Relaxed structures: R-3m NaInS2(10-14) on Pnnm FeP2(101)

2 cells of NaInS2(10-14) on 2 of FeP2(101), with [20-2-1] along [11-1]; the film is strained by +4.3% and +0.5% in the plane and −1.4% along its normal. The learned potential PET-MAD placed the film on the substrate, for up to three pairs of terminations. DFT then relaxed up to 6 Å on each side of the interface, with the rest of the substrate held and the rest of the film rigid, and the same atoms of each slab alone.

The interface (40 Fe, 14 In, 14 Na, 80 P and 28 S atoms), relaxed in r2SCAN+rVV10:
176
Lattice="5.6158 5.6211 0 -5.6158 5.6211 0 0 0 53.76" pbc="T T F"
P -0.217 3.595 6.562
P -3.027 4.847 6.56
P 2.589 4.847 6.56
P -0.216 9.216 6.562
Fe -2.224 2.865 6.907
Fe -5.032 5.574 6.904
Fe 0.584 5.574 6.904
Fe -2.224 8.486 6.907
P 1.336 2.056 7.045
P -1.471 6.381 7.045
P 4.145 6.381 7.045
P 1.336 7.677 7.045
P -1.505 3.536 8.802
P -4.311 4.899 8.799
P 1.305 4.899 8.799
P -1.505 9.157 8.802
Fe 2.03 2.805 9.209
Fe -0.775 5.629 9.21
Fe 4.841 5.629 9.21
Fe 2.03 8.426 9.209
P -0.017 2.064 9.589
P -2.823 6.369 9.589
P 2.793 6.369 9.589
P -0.017 7.685 9.589
P -2.808 3.545 11.147
P 2.808 3.545 11.147
P 0 4.886 11.147
P 0 10.508 11.147
Fe 0.736 2.811 11.553
Fe -2.072 5.621 11.553
Fe 3.544 5.621 11.553
Fe 0.736 8.432 11.553
P -1.337 2.076 11.958
P -4.144 6.356 11.958
P 1.471 6.356 11.958
P -1.336 7.697 11.958
P 1.499 3.545 13.521
P -1.309 4.886 13.521
P 4.307 4.886 13.521
P 1.499 9.166 13.521
Fe -0.573 2.811 13.927
Fe -3.381 5.621 13.927
Fe 2.235 5.621 13.927
Fe -0.573 8.432 13.927
P 0.163 0.735 14.332
P 0.163 6.356 14.332
P -2.645 7.697 14.332
P 2.971 7.697 14.332
P 0.191 3.545 15.895
P -2.617 4.886 15.895
P 2.999 4.886 15.895
P 0.191 9.166 15.895
Fe -1.881 2.811 16.301
Fe -4.689 5.621 16.301
Fe 0.927 5.621 16.301
Fe -1.881 8.432 16.301
P 1.662 2.076 16.706
P -1.146 6.356 16.706
P 4.47 6.356 16.706
P 1.662 7.697 16.706
P -1.118 3.545 18.269
P -3.925 4.886 18.269
P 1.69 4.886 18.269
P -1.118 9.166 18.269
Fe 2.426 2.811 18.675
Fe -0.382 5.621 18.675
Fe 5.234 5.621 18.675
Fe 2.426 8.432 18.675
P 0.354 2.076 19.08
P -2.454 6.356 19.08
P 3.162 6.356 19.08
P 0.354 7.697 19.08
P -2.426 3.545 20.643
P 3.19 3.545 20.643
P 0.382 4.886 20.643
P 0.382 10.508 20.643
Fe 1.117 2.81 21.049
Fe -1.69 5.621 21.049
Fe 3.925 5.621 21.049
Fe 1.117 8.432 21.049
P -0.955 2.076 21.454
P -3.762 6.356 21.454
P 1.853 6.356 21.454
P -0.955 7.697 21.454
P 1.881 3.545 23.017
P -0.927 4.886 23.017
P 4.689 4.886 23.017
P 1.881 9.166 23.017
Fe -0.191 2.811 23.423
Fe -2.999 5.621 23.423
Fe 2.617 5.621 23.423
Fe -0.191 8.432 23.423
P 0.55 0.731 23.833
P 0.556 6.354 23.829
P -2.259 7.698 23.824
P 3.36 7.7 23.839
P 0.573 3.552 25.39
P -2.234 4.889 25.377
P 3.381 4.886 25.402
P 0.574 9.168 25.393
Fe -1.481 2.829 25.825
Fe -4.305 5.614 25.815
Fe 1.326 5.612 25.811
Fe -1.485 8.44 25.78
P -0.751 6.366 26.149
P 2.039 2.074 26.171
P 4.854 6.368 26.2
P 2.055 7.694 26.183
P -0.845 9.194 27.8
P -0.83 3.583 27.886
P 1.964 4.824 27.878
P -3.659 4.864 27.876
Fe -0.063 5.661 28.111
Fe 5.504 5.656 28.134
Fe -2.85 8.349 28.096
Fe 2.709 8.411 28.108
P -2.066 6.377 28.357
P 0.707 2.091 28.633
P 3.446 6.343 28.565
P 0.663 7.708 28.566
In 0.3 5.325 30.617
S 3.672 5.667 30.593
In -2.233 8.466 30.608
S 0.573 8.274 30.675
S 0.54 2.671 30.873
Na -2.244 2.777 31.047
Na -4.871 5.455 31.002
S -2.228 5.558 31.16
S 0.633 5.457 33.279
S -2.251 8.444 33.308
In 0.708 2.856 33.625
In -2.104 5.715 33.622
Na 3.493 5.696 33.564
Na 0.682 8.424 33.566
S -1.997 2.963 33.77
S -4.837 5.817 33.757
S 0.697 2.895 36.198
S -2.111 5.705 36.198
In -1.989 2.997 36.305
In -4.797 5.807 36.305
Na 0.818 5.81 36.305
Na -1.99 8.62 36.305
S 3.745 5.912 36.411
S 0.938 8.723 36.411
S -2.011 2.995 38.9
S -4.819 5.805 38.9
Na 0.918 3.099 39.007
Na -1.89 5.91 39.007
In 3.727 5.907 39.006
In 0.919 8.718 39.006
S 1.038 6.012 39.113
S -1.77 8.823 39.113
S 3.705 5.905 41.602
S 0.897 8.716 41.602
Na -1.79 3.199 41.708
Na -4.598 6.01 41.708
In 1.019 6.007 41.708
In -1.789 8.818 41.708
S 1.138 3.302 41.815
S -1.67 6.112 41.815
S 1.006 5.99 44.328
S -1.802 8.801 44.328
In 1.137 3.308 44.422
S -1.568 3.409 44.404
In -1.671 6.119 44.422
S -4.376 6.22 44.404
Na 3.926 6.098 44.462
Na 1.118 8.908 44.462
In -1.678 3.29 46.907
In -4.486 6.101 46.907
S 1.043 3.222 47.031
S -1.765 6.033 47.031
Na 1.222 6.199 47.179
Na -1.586 9.01 47.179
S 4.197 6.358 47.34
S 1.39 9.169 47.34

The strained slab of R-3m NaInS2(10-14) alone (14 In, 14 Na and 28 S atoms), relaxed in r2SCAN+rVV10:
56
Lattice="5.6158 5.6211 0 -5.6158 5.6211 0 0 0 30.24" pbc="T T F"
S 3.189 5.512 6.787
S 0.382 8.324 6.788
Na -5.08 5.691 6.945
Na -2.273 2.876 6.959
S 0.695 3.059 7.097
S -2.112 5.87 7.097
In 0.634 5.777 7.22
In -2.171 8.589 7.222
In 0.612 2.964 9.704
S 0.509 5.668 9.723
In -2.196 5.773 9.704
Na 3.443 5.789 9.661
S -2.297 8.478 9.725
Na 0.635 8.599 9.662
S -2.07 3.092 9.8
S -4.877 5.904 9.8
S 0.606 2.97 12.311
S -2.202 5.781 12.311
In -2.08 3.072 12.418
In -4.888 5.883 12.418
Na 0.726 5.885 12.418
Na -2.082 8.696 12.418
S 3.654 5.988 12.525
S 0.846 8.799 12.525
S -2.102 3.071 15.013
S -4.91 5.881 15.013
Na 0.826 3.175 15.12
Na -1.982 5.986 15.12
In 3.635 5.983 15.119
In 0.828 8.793 15.119
S 0.946 6.088 15.226
S -1.862 8.899 15.226
S 3.614 5.981 17.715
S 0.806 8.792 17.715
Na -1.882 3.275 17.822
Na -4.689 6.086 17.822
In 0.927 6.083 17.821
In -1.88 8.894 17.821
S 1.046 3.378 17.928
S -1.762 6.188 17.928
S 0.914 6.066 20.441
S -1.894 8.876 20.441
In 1.046 3.384 20.535
S -1.659 3.485 20.517
In -1.762 6.194 20.535
S -4.467 6.295 20.517
Na 3.835 6.173 20.575
Na 1.027 8.984 20.575
In -1.77 3.366 23.02
In -4.578 6.176 23.02
S 0.952 3.298 23.145
S -1.856 6.108 23.145
Na 1.131 6.275 23.293
Na -1.677 9.086 23.293
S 4.106 6.434 23.453
S 1.298 9.245 23.453
